Relaxed structures: In0.875Ga0.125As/In0.75Al0.25As0.5P0.5 on In0.75Al0.25As(001)

Each layer is strained to the substrate's lattice, and an alloy is one quasirandom cell.

A superlattice of the two layers (Al6As36Ga3In39P12), relaxed in r2SCAN:
96
Lattice="8.4584 0 0 0 8.4584 0 0 0 35.5258" pbc="T T T"
In 8.425 0.035 0.733
In 8.443 4.199 0.715
In 4.26 0.075 0.772
Ga 4.254 4.162 0.771
As 2.203 4.179 2.174
As 6.264 4.211 2.209
As 2.103 0.043 2.257
As 6.355 0.014 2.314
In 2.132 6.323 3.72
In 2.121 2.133 3.839
In 6.341 2.14 3.82
In 6.33 6.316 3.779
As 0.014 6.332 5.289
As 4.216 6.342 5.313
As 4.247 2.112 5.384
As 8.444 2.12 5.379
In 4.25 4.255 6.888
In 8.438 4.259 6.888
In 4.249 8.427 6.897
In 8.437 8.422 6.898
As 2.115 4.23 8.384
As 2.124 8.455 8.419
As 6.343 4.329 8.474
As 6.332 8.349 8.508
In 2.136 2.134 9.938
In 6.328 2.129 9.937
In 2.132 6.322 9.936
Ga 6.33 6.317 9.942
As 8.363 6.328 11.346
As 0.005 2.12 11.446
As 4.325 6.246 11.417
As 4.231 2.211 11.519
Ga 4.252 4.257 12.912
In 4.241 8.428 12.912
In 8.447 8.424 12.918
In 8.445 4.254 12.957
As 6.226 4.241 14.396
As 2.239 4.271 14.369
As 2.118 8.416 14.443
As 6.342 8.445 14.451
In 2.163 2.129 15.914
In 6.297 2.119 15.944
In 2.16 6.326 16.028
In 6.305 6.337 15.983
As 0.004 2.146 17.408
As 4.226 2.016 17.544
As 8.436 6.306 17.505
As 4.26 6.435 17.621
Al 4.253 0.026 18.996
In 8.43 0.036 18.966
In 4.285 4.196 19.021
In 8.392 4.183 19.046
As 2.213 0.015 20.376
As 6.24 0.121 20.473
As 2.122 4.221 20.478
P 6.324 4.108 20.558
Al 6.301 2.153 21.939
In 6.319 6.315 21.882
In 2.142 6.371 21.945
In 2.17 2.095 21.977
P 8.347 2.121 23.204
P 8.442 6.341 23.287
P 4.351 2.131 23.404
As 4.253 6.335 23.511
In 8.388 0.022 24.656
Al 4.3 0.077 24.706
In 8.44 4.211 24.7
Al 4.252 4.159 24.76
As 2.203 0.029 26.02
P 6.247 0.018 26.057
P 2.218 4.201 26.05
P 6.241 4.215 26.082
In 6.325 2.102 27.533
In 2.176 6.316 27.528
In 6.282 6.359 27.491
In 2.12 2.144 27.573
P 8.436 2.118 28.959
As 8.435 6.338 28.985
As 4.239 2.027 29.123
As 4.256 6.434 29.154
Al 4.251 0.022 30.542
In 8.429 0.061 30.474
In 8.377 4.164 30.475
In 4.299 4.212 30.578
As 2.203 0.02 31.906
As 2.08 4.222 31.947
As 6.247 0.12 32.006
P 6.369 4.119 32.065
In 6.361 6.313 33.407
In 2.095 6.352 33.439
In 2.145 2.123 33.48
Al 6.322 2.169 33.453
P 8.348 2.107 34.751
P 4.344 2.225 34.861
P 8.45 6.359 34.861
As 4.237 6.244 34.955
